Relaxed point defects in ScAl3N4 (Cm)

Each is one defect in a periodic cell, named by the atoms that it adds and removes. Nearby atoms may have rearranged, and its site needn't be the most stable one. Unless it was free, the lattice is the bulk crystal's, which may come from another functional.

One interstitial S atom (Al27N36SSc9), loosely relaxed in r2SCAN:
73
Lattice="0 -9.6155 0 8.8607 0 4.8887 -8.4851 -4.8078 4.9062" pbc="T T T"
N 0.005 -7.962 1.229
N -0.161 -1.697 1.173
N 0.046 -4.795 1.273
N 2.653 -6.283 1.463
S 3.16 -9.179 1.976
Al 1.548 -1.738 1.965
Al 1.736 -4.735 2.073
Al 1.571 -7.687 2.165
Al -1.416 -4.779 2.424
Al -1.454 -11.225 2.466
Al -1.398 -7.992 2.453
N -1.284 -9.601 3.427
N -1.314 -6.376 3.439
N 4.512 -4.797 3.416
N 4.702 -7.918 3.521
N -1.351 -3.2 3.478
N 4.715 -1.681 3.517
N 1.203 -11.198 3.824
N -4.519 -6.413 3.825
N -4.531 -9.61 3.892
N 7.001 -9.604 3.887
N 1.23 -4.762 3.925
N -4.604 -3.232 3.864
N 1.146 -7.913 3.959
Al -5.539 -4.863 4.116
Al -5.446 -11.202 4.417
Al 0.325 -9.584 4.408
Al -5.423 -7.997 4.414
Al 6.133 -4.8 4.406
Al 0.299 -3.165 4.424
Al 6.255 -7.92 4.541
Al 0.282 -6.342 4.466
Al 6.27 -1.693 4.563
Sc 3.08 -8.024 4.795
Sc 3.097 -1.558 4.771
Sc -8.45 -11.167 4.905
Sc -2.717 -9.621 4.905
Sc -2.736 -6.382 4.93
Sc 3.077 -4.791 4.907
Sc -2.799 -12.876 4.976
Sc -8.362 -4.818 4.961
N -6.323 -5.183 5.765
N 3.145 -3.132 6.048
N -2.655 -11.225 6.127
N 3.137 -9.6 6.055
N -2.65 -8.013 6.112
N 3.168 -6.447 6.059
N -2.37 -4.831 6.143
N 0.02 -12.737 6.332
N -0.019 -9.606 6.335
N 5.748 -4.789 6.328
N 5.745 -11.207 6.411
N -5.797 -8 6.376
N 5.796 -8.011 6.393
N 0.012 -6.453 6.353
Al -0.954 -11.197 6.932
Al 4.806 -9.602 6.924
Al -0.958 -8.014 6.923
Al 4.844 -6.423 6.893
Al 4.8 -3.178 6.914
Al -0.699 -4.791 6.963
Al 1.711 -12.737 7.214
Al 1.71 -6.472 7.205
Al -4.066 -11.201 7.321
Al 1.715 -9.603 7.255
Al -4.049 -7.996 7.327
Al -3.278 -4.828 7.72
N 1.669 -4.797 8.07
N 1.819 -11.187 8.292
N 1.84 -8.012 8.286
N -1.383 -11.166 8.806
N -1.397 -8.064 8.782
Sc 0.386 -8.076 9.754

One interstitial S atom (Al27N36SSc9, charge +2), loosely relaxed in r2SCAN:
73
Lattice="0 -9.6155 0 8.8607 0 4.8887 -8.4851 -4.8078 4.9062" pbc="T T T"
N -0.085 -7.964 1.167
N 0.058 -4.784 1.249
N -0.031 -1.616 1.21
N 2.665 -3.242 1.475
Al 1.563 -7.862 2.002
Al 1.718 -4.875 2.078
Al 1.387 -2.019 2.263
Al -1.444 -11.205 2.445
Al -1.442 -7.997 2.432
Al -1.411 -4.806 2.408
N -1.298 -9.604 3.417
N 4.604 -8.008 3.443
N -1.324 -6.403 3.437
N 4.496 -4.835 3.406
N -1.305 -3.208 3.426
N 4.644 -1.662 3.482
N -4.511 -12.741 3.787
N 1.224 -8.037 3.837
N -4.587 -6.347 3.825
N -4.543 -9.573 3.885
N 6.963 -9.618 3.858
N 1.217 -4.822 3.913
N 1.125 -11.292 4.02
Al -5.457 -4.691 4.043
Al -5.438 -11.181 4.379
Al 0.298 -9.622 4.426
Al -5.449 -7.983 4.365
Al 0.305 -6.434 4.413
Al 6.116 -4.812 4.403
Al 6.189 -7.907 4.521
Al 0.259 -3.263 4.503
Al 6.224 -1.684 4.536
Sc 3.057 -11.192 4.843
Sc 3.073 -8.014 4.834
Sc -8.474 -14.405 4.903
Sc -2.748 -12.818 4.9
Sc -2.727 -9.602 4.899
Sc -2.784 -6.37 4.92
Sc 3.06 -4.799 4.896
N -6.037 -14.013 5.84
N -2.664 -11.215 6.106
N 3.119 -9.606 6.073
N -2.657 -7.992 6.11
N 3.137 -6.425 6.068
N -2.448 -4.784 6.107
N 3.14 -3.162 6.071
N -5.812 -11.212 6.346
N -0.042 -9.602 6.344
N 0.016 -6.453 6.329
N 5.75 -4.79 6.314
N -0.013 -12.787 6.379
N 5.767 -11.186 6.362
N 5.743 -7.998 6.368
S -5.336 -5.585 6.614
Al -0.978 -11.202 6.923
Al 4.795 -9.592 6.92
Al -0.964 -8.011 6.915
Al 4.817 -6.401 6.885
Al -0.764 -4.816 6.905
Al 4.838 -3.159 6.865
Al 1.689 -12.736 7.229
Al 1.705 -6.449 7.235
Al -4.073 -11.242 7.299
Al 1.685 -9.602 7.258
Al -4.019 -8.06 7.33
Al -3.235 -4.806 7.724
N 1.702 -4.782 8.164
N 1.804 -11.187 8.291
N 1.799 -8.008 8.289
N -1.439 -11.18 8.783
N -1.437 -8.04 8.784
Sc 0.364 -11.156 9.76
Sc 0.37 -8.041 9.759

One interstitial S atom (Al27N36SSc9, charge +4), loosely relaxed in r2SCAN:
73
Lattice="0 -9.6155 0 8.8607 0 4.8887 -8.4851 -4.8078 4.9062" pbc="T T T"
Sc 0.058 -6.48 0.068
Sc 0.063 -3.135 0.068
N -0.047 -8.325 1.127
N -0.044 -1.292 1.13
N 0.08 -4.808 1.171
N 2.328 -9.608 1.385
S 0.675 -9.614 1.82
Al 1.755 -4.805 2.021
Al -1.516 -11.205 2.39
Al -1.518 -8.024 2.389
Al 2.48 -7.908 2.402
Al -1.363 -4.808 2.367
Al 2.479 -1.697 2.399
N 4.307 -7.982 3.29
N -1.251 -6.444 3.329
N -1.25 -3.171 3.327
N 4.306 -1.627 3.291
N -1.306 -9.614 3.386
N 4.592 -4.804 3.434
N 6.627 -9.61 3.668
N -4.576 -12.831 3.902
N -4.503 -9.613 3.927
N 1.36 -7.989 3.92
N -4.577 -6.396 3.9
N 7.077 -6.447 3.907
N 1.252 -4.805 3.851
N 7.08 -3.159 3.909
N 1.364 -1.621 3.919
Al -5.515 -4.806 4.325
Al -5.438 -11.207 4.401
Al 0.402 -9.615 4.399
Al -5.437 -8.021 4.401
Al 6.012 -7.898 4.407
Al 0.373 -6.421 4.351
Al 6.194 -4.804 4.445
Al 0.374 -3.19 4.351
Al 6.012 -1.709 4.406
Sc -2.725 -6.443 4.822
Sc -2.722 -3.171 4.82
Sc -2.668 -9.613 4.922
Sc 3.072 -4.807 4.864
Sc 3.106 -11.214 5.075
Sc 3.103 -8.014 5.071
N -2.647 -4.806 5.961
N -2.593 -11.237 6.108
N -2.592 -7.991 6.111
N 3.129 -6.358 6.138
N 3.129 -3.256 6.14
N 3.105 -9.613 6.229
N -5.738 -11.165 6.337
N -0.011 -9.613 6.324
N -5.741 -8.058 6.338
N 5.676 -8.003 6.296
N -0.011 -6.411 6.3
N 5.781 -4.806 6.347
N -0.01 -3.2 6.299
N 5.677 -1.61 6.295
Al -0.94 -4.805 6.659
Al -0.917 -11.22 6.923
Al -0.916 -8.007 6.926
Al 4.798 -6.357 6.942
Al 4.799 -3.255 6.943
Al 4.791 -9.615 6.981
Al -3.993 -11.102 7.249
Al -3.994 -8.12 7.249
Al 1.637 -9.616 7.346
Al 1.68 -6.415 7.264
Al 1.68 -3.199 7.265
Al -3.488 -4.806 7.546
N 1.763 -11.234 8.333
N 1.765 -7.996 8.331
N 1.725 -4.807 8.263
Sc 0.038 -4.811 9.318

One interstitial S atom (Al27N36SSc9, charge +6), loosely relaxed in r2SCAN:
73
Lattice="0 -9.6155 0 8.8607 0 4.8887 -8.4851 -4.8078 4.9062" pbc="T T T"
N -0.125 -8.323 1.096
N -0.123 -1.296 1.098
N 0.093 -4.81 1.178
S 0.366 -9.616 1.835
N 1.952 -9.615 1.779
Al 1.763 -4.808 2.034
Al -1.534 -7.896 2.295
Al -1.534 -1.722 2.295
Al -1.338 -4.809 2.375
Al 2.433 -7.886 2.47
Al 2.435 -1.727 2.47
N -0.787 -9.617 3.123
N 4.318 -7.978 3.252
N 4.319 -1.639 3.252
N -1.234 -6.45 3.354
N 4.616 -4.808 3.423
N -1.235 -3.168 3.354
N -4.36 -9.615 3.941
N -4.538 -6.407 3.885
N 1.249 -4.807 3.863
N -4.539 -3.209 3.886
N 1.391 -7.966 4.012
N 1.395 -1.649 4.013
Al -5.426 -4.808 4.093
Al -5.381 -11.198 4.41
Al -5.381 -8.034 4.41
Al 6.038 -7.9 4.377
Al 0.391 -6.415 4.397
Al 6.218 -4.807 4.44
Al 0.392 -3.199 4.397
Al 6.037 -1.715 4.377
Al 0.66 -9.616 4.598
Sc -2.712 -12.783 4.838
Sc -2.435 -9.617 4.847
Sc -2.712 -6.45 4.836
Sc 3.088 -4.808 4.843
Sc -8.369 -11.272 4.965
Sc -8.368 -7.961 4.966
Sc 3.192 -11.242 5.081
Sc 3.19 -7.991 5.079
N -2.646 -4.81 5.954
N -2.565 -11.178 6.068
N -2.564 -8.055 6.068
N 3.16 -6.341 6.142
N 3.16 -3.276 6.143
N 3.095 -9.616 6.212
N -5.747 -11.184 6.337
N -5.748 -8.046 6.337
N 5.669 -8.011 6.282
N -0.006 -6.406 6.337
N -0.006 -3.208 6.336
N 5.669 -1.605 6.282
N -0.009 -9.615 6.36
N 5.817 -4.808 6.351
Al -0.947 -4.808 6.639
Al -0.909 -11.231 6.95
Al 4.826 -6.348 6.924
Al 4.826 -3.268 6.925
Al 4.777 -9.616 6.975
Al -0.909 -8 6.95
Al -3.984 -11.088 7.214
Al -3.983 -8.144 7.212
Al 1.708 -6.438 7.249
Al 1.707 -3.179 7.25
Al 1.667 -9.616 7.37
Al -3.477 -4.808 7.543
N 1.772 -4.808 8.239
N 1.822 -11.227 8.333
N 1.822 -8.006 8.333
N -1.854 -4.806 8.56
N -1.371 -11.263 8.824
N -1.371 -7.964 8.824
Sc 0.065 -4.811 9.217

One interstitial S atom (Al27N36SSc9, charge -1, atomic moments summing to 0.7 μB), loosely relaxed in r2SCAN:
73
Lattice="0 -9.6155 0 8.8607 0 4.8887 -8.4851 -4.8078 4.9062" pbc="T T T"
N -0.154 -8.089 1.193
N -0.156 -4.741 1.191
N 0.058 -1.607 1.306
N 2.659 -9.592 1.476
N 2.659 -3.236 1.476
Al 1.574 -8.031 1.997
Al 1.572 -4.796 1.996
Al 1.751 -1.606 2.097
Al -1.43 -11.221 2.428
Al -1.432 -8.034 2.505
Al -1.432 -4.793 2.504
S 3.107 -6.416 2.566
Al 5.252 -6.413 2.917
N 4.508 -1.604 3.406
N -1.357 -9.654 3.476
N -1.321 -6.413 3.464
N -1.356 -3.173 3.477
N 4.801 -8.173 3.598
N 4.8 -4.652 3.595
N -4.577 -12.794 3.875
N 1.241 -11.221 3.943
N -4.576 -9.642 3.873
N 1.091 -8.055 3.872
N -4.557 -6.411 3.919
N 6.991 -6.412 3.901
N 1.093 -4.77 3.871
Al -5.58 -11.218 4.168
Al 0.284 -9.632 4.431
Al -5.444 -8.028 4.428
Al 0.294 -6.412 4.43
Al -5.444 -4.794 4.428
Al 0.284 -3.193 4.432
Al 6.14 -1.604 4.404
Al 6.315 -8.14 4.624
Al 6.314 -4.684 4.623
Sc 3.068 -7.96 4.718
Sc 3.068 -4.863 4.717
Sc -8.434 -11.223 4.933
Sc 3.088 -11.22 4.922
Sc -8.43 -7.957 4.919
Sc -2.743 -6.412 4.929
Sc -8.43 -4.872 4.92
Sc -2.771 -12.774 4.969
Sc -2.771 -9.666 4.969
N -6.513 -11.219 5.752
N 3.145 -9.547 6.045
N 3.145 -3.279 6.046
N -2.646 -8.023 6.131
N 3.135 -6.411 6.053
N -2.646 -4.802 6.132
N -2.424 -11.221 6.184
N -0.002 -9.558 6.341
N -0.001 -3.265 6.341
N 5.731 -1.605 6.326
N -0.018 -6.411 6.356
N 5.764 -8.012 6.458
N 5.764 -4.811 6.457
Al 4.796 -9.593 6.916
Al -0.95 -8 6.947
Al 4.792 -6.411 6.94
Al -0.95 -4.822 6.947
Al 4.795 -3.231 6.916
Al -0.714 -11.219 6.96
Al 1.704 -9.544 7.198
Al 1.704 -3.278 7.199
Al -4.044 -14.407 7.349
Al -4.043 -8.033 7.348
Al 1.723 -6.412 7.256
N 1.653 -11.217 8.048
N 1.833 -8.004 8.289
N 1.833 -4.818 8.289
N -1.344 -7.937 8.815
N -1.343 -4.885 8.816

One interstitial S atom (Al27N36SSc9, charge +1, atomic moments summing to 0.7 μB), loosely relaxed in r2SCAN:
73
Lattice="0 -9.6155 0 8.8607 0 4.8887 -8.4851 -4.8078 4.9062" pbc="T T T"
N -0.156 -7.912 1.155
N -0.002 -1.612 1.221
N 0.051 -4.791 1.252
N 2.661 -3.269 1.475
S 3.128 -0.433 1.911
Al 1.51 -7.828 1.98
Al 1.729 -4.853 2.067
Al 1.503 -1.943 2.205
Al -1.418 -11.213 2.444
Al -1.466 -7.996 2.442
Al -1.414 -4.815 2.407
N -1.296 -9.607 3.417
N -1.34 -6.405 3.447
N 4.494 -4.827 3.407
N -1.315 -3.217 3.423
N 4.649 -7.985 3.456
N 4.671 -1.68 3.503
N 1.206 -8.027 3.823
N -4.522 -3.162 3.806
N -4.544 -9.592 3.888
N -4.602 -6.357 3.857
N 1.219 -4.833 3.913
N 6.984 -0.012 3.864
N 1.139 -1.684 3.983
Al -5.511 -4.717 4.063
Al -5.439 -11.204 4.396
Al 0.307 -9.632 4.411
Al -5.454 -8 4.404
Al 0.296 -6.434 4.414
Al 6.115 -4.809 4.398
Al 6.226 -7.931 4.533
Al 0.268 -3.261 4.471
Al 6.229 -1.695 4.533
Sc 3.078 -8.032 4.798
Sc 3.073 -1.586 4.82
Sc -8.416 -14.39 4.932
Sc -2.729 -9.603 4.899
Sc -2.781 -6.364 4.937
Sc 3.061 -4.809 4.899
Sc -2.744 -3.224 4.908
N -6.26 -14.004 5.759
N -2.665 -11.218 6.098
N 3.119 -9.614 6.06
N -2.662 -7.997 6.119
N 3.139 -6.455 6.055
N -2.381 -4.792 6.108
N 3.153 -3.165 6.065
N -0.034 -9.614 6.334
N 0.018 -6.482 6.322
N 5.744 -4.808 6.318
N -0.002 -12.774 6.356
N -5.816 -11.213 6.356
N 5.78 -11.199 6.376
N 5.729 -8.009 6.381
Al -0.978 -11.209 6.913
Al 4.792 -9.609 6.921
Al -0.964 -8.025 6.924
Al 4.802 -6.416 6.902
Al -0.713 -4.819 6.929
Al 4.84 -3.173 6.878
Al 1.693 -12.742 7.208
Al 1.702 -6.477 7.217
Al -4.068 -11.234 7.303
Al 1.695 -9.613 7.256
Al -4.056 -8.035 7.326
Al -3.248 -4.82 7.693
N 1.67 -4.802 8.098
N 1.815 -11.204 8.285
N 1.809 -8.024 8.29
N -1.444 -11.179 8.77
N -1.404 -8.056 8.797
Sc 0.352 -11.133 9.737
Sc 0.392 -8.033 9.778

One interstitial S atom (Al27N36SSc9, charge +3, atomic moments summing to 0.7 μB), loosely relaxed in r2SCAN:
73
Lattice="0 -9.6155 0 8.8607 0 4.8887 -8.4851 -4.8078 4.9062" pbc="T T T"
Sc 0.047 -6.481 0.079
Sc 0.046 -3.134 0.079
N -0.218 -8.311 1.109
N -0.224 -1.304 1.11
N 0.076 -4.807 1.181
S 0.479 -9.618 1.796
Al 1.76 -4.805 2.018
Al 2.51 -8.007 2.345
Al 2.512 -1.603 2.347
Al -1.594 -11.22 2.398
Al -1.591 -8.009 2.396
Al -1.364 -4.806 2.376
N 4.34 -7.947 3.336
N -1.247 -6.445 3.335
N -1.249 -3.168 3.336
N 4.34 -1.663 3.336
N -1.327 -9.614 3.405
N 4.587 -4.805 3.434
N 1.247 -4.806 3.848
N -4.546 -12.807 3.873
N -4.512 -9.613 3.929
N 1.358 -8.015 3.88
N -4.545 -6.419 3.873
N 7.077 -6.445 3.914
N 7.077 -3.163 3.914
N 1.358 -1.596 3.881
Al 0.386 -6.431 4.347
Al 0.385 -3.18 4.347
Al -5.433 -11.214 4.41
Al 0.405 -9.614 4.421
Al -5.433 -8.012 4.41
Al 6.002 -7.932 4.372
Al -5.406 -4.806 4.432
Al 6.191 -4.805 4.441
Al 6.001 -1.677 4.373
Sc -2.714 -12.781 4.824
Sc -2.713 -6.448 4.823
Sc -2.687 -9.613 4.948
Sc 3.067 -4.806 4.855
Sc 3.103 -11.22 5.054
Sc 3.102 -8.009 5.052
N -2.593 -4.807 5.92
N -2.592 -11.237 6.124
N -2.592 -7.991 6.125
N 3.115 -6.353 6.128
N 3.115 -3.261 6.129
N 3.074 -9.614 6.216
N -5.746 -11.185 6.343
N -0.016 -9.613 6.337
N -5.746 -8.04 6.343
N 5.633 -8.008 6.288
N 0.014 -6.407 6.32
N 5.781 -4.806 6.346
N 0.015 -3.203 6.32
N 5.631 -1.603 6.288
N -5.474 -4.805 6.368
Al -0.952 -4.805 6.68
Al -0.915 -11.228 6.941
Al -0.915 -7.998 6.942
Al 4.785 -6.359 6.927
Al 4.784 -3.253 6.929
Al 4.752 -9.613 6.974
Al -4 -11.115 7.27
Al -4.001 -8.11 7.269
Al 1.711 -6.401 7.3
Al 1.71 -3.212 7.301
Al 1.634 -9.614 7.357
Al -3.7 -4.805 7.372
N 1.768 -11.233 8.346
N 1.767 -7.995 8.347
N 1.805 -4.806 8.34
N -1.86 -4.804 8.523
Sc 0.038 -4.808 9.276

One interstitial S atom (Al27N36SSc9, charge +5, atomic moments summing to 0.8 μB), loosely relaxed in r2SCAN:
73
Lattice="0 -9.6155 0 8.8607 0 4.8887 -8.4851 -4.8078 4.9062" pbc="T T T"
Sc 0.076 -6.474 0.074
Sc 0.077 -3.141 0.076
N -0.054 -8.33 1.146
N 0.079 -4.808 1.174
N -0.048 -1.287 1.152
N 2.266 -9.611 1.443
S 0.635 -9.614 1.816
Al 1.755 -4.805 2.023
Al -1.537 -7.998 2.371
Al 2.489 -7.897 2.403
Al -1.368 -4.808 2.362
Al 2.49 -1.711 2.404
Al -1.536 -1.615 2.371
N -1.215 -9.615 3.334
N 4.302 -7.98 3.28
N -1.252 -6.445 3.328
N -1.251 -3.169 3.327
N 4.303 -1.629 3.283
N 4.6 -4.804 3.435
N 6.624 -9.612 3.666
N -4.583 -12.836 3.905
N -4.464 -9.613 3.931
N 1.349 -8.011 3.901
N 7.088 -6.456 3.917
N -4.585 -6.391 3.904
N 1.25 -4.805 3.852
N 7.089 -3.151 3.919
N 1.353 -1.598 3.902
Al -5.524 -4.805 4.309
Al -5.426 -11.202 4.4
Al -5.427 -8.026 4.401
Al 6.006 -7.896 4.402
Al 0.371 -6.419 4.352
Al 6.201 -4.805 4.45
Al 0.372 -3.19 4.353
Al 6.004 -1.714 4.402
Al 0.432 -9.614 4.462
Sc -2.729 -12.785 4.824
Sc -2.731 -6.441 4.822
Sc -2.609 -9.612 4.912
Sc 3.075 -4.806 4.86
Sc 3.111 -11.214 5.075
Sc 3.11 -8.015 5.072
N -2.649 -4.806 5.957
N -2.589 -11.224 6.101
N -2.589 -8.001 6.102
N 3.124 -6.36 6.134
N 3.122 -3.254 6.136
N 3.094 -9.614 6.227
N -5.742 -11.163 6.333
N -0.019 -9.613 6.341
N -5.743 -8.062 6.335
N 5.665 -8.004 6.293
N -0.01 -6.413 6.298
N 5.778 -4.806 6.348
N -0.012 -3.197 6.296
N 5.665 -1.608 6.292
Al -0.941 -4.805 6.65
Al -0.918 -11.226 6.936
Al -0.918 -7.999 6.938
Al 4.79 -6.352 6.942
Al 4.791 -3.26 6.943
Al 4.779 -9.613 6.976
Al -3.991 -11.093 7.24
Al -3.992 -8.13 7.242
Al 1.68 -6.419 7.264
Al 1.678 -3.194 7.264
Al 1.638 -9.615 7.358
Al -3.483 -4.804 7.544
N 1.772 -11.232 8.335
N 1.771 -7.998 8.336
N 1.713 -4.807 8.265
Sc 0.025 -4.814 9.299

One interstitial P atom (Al27N36PSc9, charge -3), loosely relaxed in r2SCAN:
73
Lattice="0 -9.6155 0 8.8607 0 4.8887 -8.4851 -4.8078 4.9062" pbc="T T T"
N 0.096 -4.86 1.226
N 0.092 -1.57 1.225
N -0.005 -8.025 1.318
N 2.667 -3.211 1.514
Al 1.64 -4.799 2.262
Al 1.638 -1.625 2.258
Al 1.585 -8.023 2.385
Al -1.412 -4.811 2.387
Al -1.415 -1.609 2.388
Al 4.457 -9.568 2.517
Al -1.424 -8.017 2.472
Al 4.455 -6.471 2.512
N 2.609 -9.733 2.689
N 2.608 -6.303 2.721
N -4.369 -3.201 3.26
N -1.386 -9.652 3.431
N -1.383 -6.383 3.431
N 4.728 -4.774 3.393
N -1.424 -3.21 3.392
N 4.726 -1.643 3.396
N 4.776 -8.018 3.536
Al -5.351 -11.337 3.85
N -4.55 -9.616 3.769
N -4.553 -6.399 3.776
Al -5.352 -4.674 3.859
N 0.988 -11.301 4.039
N 0.988 -4.728 4.043
N 0.932 -8.02 4.142
Al -5.436 -8.011 4.36
Al 6.292 -4.841 4.358
Al 6.291 -1.576 4.359
Al 0.195 -9.663 4.49
Al 6.323 -8.014 4.486
Al 0.2 -6.371 4.488
Al 0.109 -3.207 4.495
Sc 3.021 -11.088 4.62
Sc 3.011 -8.002 4.632
Sc 3.021 -4.937 4.62
Sc -2.959 -12.82 4.898
Sc -8.246 -11.29 4.904
Sc -2.795 -9.658 4.912
Sc -8.383 -8.022 4.928
Sc -2.794 -6.37 4.911
Sc -8.261 -4.757 4.903
P -5.503 -12.809 5.589
N 3.13 -3.205 5.746
N 3.146 -9.572 5.986
N 3.149 -6.45 5.993
N -2.631 -11.23 6.146
N -2.643 -8.013 6.061
N -2.636 -4.798 6.145
N 5.843 -4.867 6.195
N 5.841 -1.543 6.196
N -0.093 -12.821 6.373
N -0.084 -9.622 6.391
N 5.818 -8.011 6.352
N -0.082 -6.404 6.391
Al 4.891 -3.206 6.435
Al 4.839 -9.583 6.785
Al 4.841 -6.436 6.789
Al -0.965 -8.013 6.923
Al -0.946 -11.237 6.969
Al -0.949 -4.789 6.965
Al 1.715 -3.204 6.994
Al 1.692 -9.583 7.15
Al 1.694 -6.438 7.156
Al -4.004 -8.016 7.325
N 1.8 -11.224 8.03
N 1.798 -4.795 8.039
N 1.823 -8.012 8.248
N -1.244 -11.235 8.837
N -1.3 -8.015 8.796
N -1.25 -4.795 8.833

One interstitial P atom (Al27N36PSc9, charge -1), loosely relaxed in r2SCAN:
73
Lattice="0 -9.6155 0 8.8607 0 4.8887 -8.4851 -4.8078 4.9062" pbc="T T T"
Sc 0.12 -9.613 0.095
N -0.134 -7.925 1.231
N -0.129 -1.685 1.233
N -0.017 -4.805 1.264
P 2.44 -9.61 1.49
N 2.624 -6.358 1.473
N 2.627 -3.254 1.473
Al 1.473 -7.728 2.139
Al 1.674 -4.805 2.064
Al 1.478 -1.882 2.139
Al -1.471 -4.805 2.45
Al -1.509 -11.238 2.459
Al -1.511 -7.988 2.459
N -1.347 -9.613 3.418
N 4.615 -8.013 3.426
N 4.455 -4.806 3.394
N 4.614 -1.597 3.427
N -1.429 -6.398 3.48
N -1.429 -3.212 3.48
N -4.655 -12.747 3.721
N -4.656 -6.48 3.717
N -4.565 -9.612 3.89
N 7.079 -9.614 3.933
N 7.004 -6.38 3.873
N 1.133 -4.805 3.915
N 7.002 -3.233 3.877
N 1.097 -11.28 3.954
N 1.095 -7.946 3.955
Al -5.427 -4.806 4.144
Al -5.485 -11.196 4.398
Al 0.257 -9.613 4.419
Al -5.486 -8.029 4.397
Al 6.072 -4.808 4.392
Al 6.186 -7.996 4.472
Al 0.19 -6.383 4.504
Al 0.19 -3.227 4.505
Al 6.186 -1.615 4.472
Sc 3.036 -8.05 4.767
Sc 3.035 -1.562 4.768
Sc -2.755 -9.612 4.915
Sc 8.795 -6.365 4.865
Sc 2.993 -4.805 4.865
Sc 8.796 -3.245 4.866
Sc -2.927 -6.291 4.987
Sc -2.925 -3.321 4.989
N -4.458 -4.803 5.856
N 3.125 -6.459 5.995
N 3.126 -3.153 5.997
N -2.697 -11.248 6.101
N 3.064 -9.614 6.062
N -2.699 -7.977 6.103
N -2.102 -4.806 6.114
N 5.715 -11.194 6.34
N -0.097 -9.612 6.342
N 5.712 -8.035 6.34
N 5.71 -4.805 6.31
N 0.075 -12.731 6.409
N 0.073 -6.497 6.408
Al 4.788 -6.448 6.84
Al 4.788 -3.165 6.845
Al -0.998 -11.236 6.92
Al 4.75 -9.615 6.912
Al -1.001 -7.991 6.923
Al -0.589 -4.806 7.052
Al 1.761 -12.734 7.256
Al -4.101 -11.237 7.308
Al 1.634 -9.615 7.256
Al -4.102 -7.99 7.311
Al 1.759 -6.492 7.254
Al -3.439 -4.804 7.405
N 1.714 -4.806 8.139
N 1.768 -11.174 8.315
N 1.767 -8.054 8.314

One interstitial P atom (Al27N36PSc9, charge +1, atomic moments summing to 1.2 μB), loosely relaxed in r2SCAN:
73
Lattice="0 -9.6155 0 8.8607 0 4.8887 -8.4851 -4.8078 4.9062" pbc="T T T"
N -0.014 -7.976 1.213
N -0.148 -1.689 1.175
N 0.062 -4.81 1.268
P 3.153 -9.218 1.876
Al 1.528 -1.788 1.988
Al 1.747 -4.746 2.073
Al 1.505 -7.633 2.175
Al -1.404 -4.787 2.419
Al -1.452 -11.224 2.466
Al -1.412 -8.001 2.452
N -1.28 -9.604 3.427
N -1.303 -6.386 3.437
N 4.509 -4.786 3.419
N 4.702 -7.923 3.523
N -1.332 -3.204 3.467
N 4.688 -1.653 3.504
N 1.219 -11.196 3.832
N -4.524 -6.414 3.831
N -4.532 -9.613 3.897
N 7.001 -9.599 3.885
N 1.236 -4.771 3.921
N -4.599 -3.234 3.872
N 1.175 -7.926 3.964
Al -5.53 -4.862 4.062
Al -5.445 -11.203 4.411
Al 0.325 -9.59 4.414
Al -5.427 -8.005 4.409
Al 6.13 -4.797 4.408
Al 0.309 -3.172 4.422
Al 0.287 -6.343 4.47
Al 6.255 -7.902 4.553
Al 6.255 -1.692 4.567
Sc 3.1 -8.009 4.829
Sc 3.097 -1.566 4.806
Sc -2.716 -9.613 4.907
Sc -2.733 -6.378 4.926
Sc -8.399 -4.828 4.94
Sc 3.076 -4.789 4.91
Sc -2.776 -12.858 4.956
N -6.287 -5.219 5.767
N -2.653 -11.22 6.123
N 3.136 -9.599 6.065
N -2.656 -8.002 6.113
N 3.163 -6.433 6.078
N -2.393 -4.815 6.143
N 3.151 -3.143 6.067
N 0.018 -12.735 6.325
N -0.02 -9.601 6.335
N 0.002 -6.448 6.35
N 5.754 -4.791 6.331
N 5.746 -11.207 6.408
N -5.812 -11.124 6.378
N -5.8 -8.009 6.37
N 5.786 -8.011 6.395
Al -0.956 -11.19 6.928
Al 4.804 -9.605 6.932
Al -0.966 -8.013 6.925
Al 4.846 -6.42 6.897
Al -0.698 -4.782 6.949
Al 4.813 -3.181 6.917
Al 1.704 -12.731 7.216
Al 1.698 -6.473 7.211
Al -4.043 -11.192 7.335
Al 1.71 -9.598 7.259
Al -4.055 -7.991 7.323
Al -3.224 -4.808 7.758
N 1.661 -4.791 8.083
N 1.82 -11.185 8.291
N 1.828 -8.008 8.292
N -1.388 -11.159 8.801
N -1.413 -8.051 8.786
Sc 0.403 -11.169 9.776
Sc 0.376 -8.082 9.755
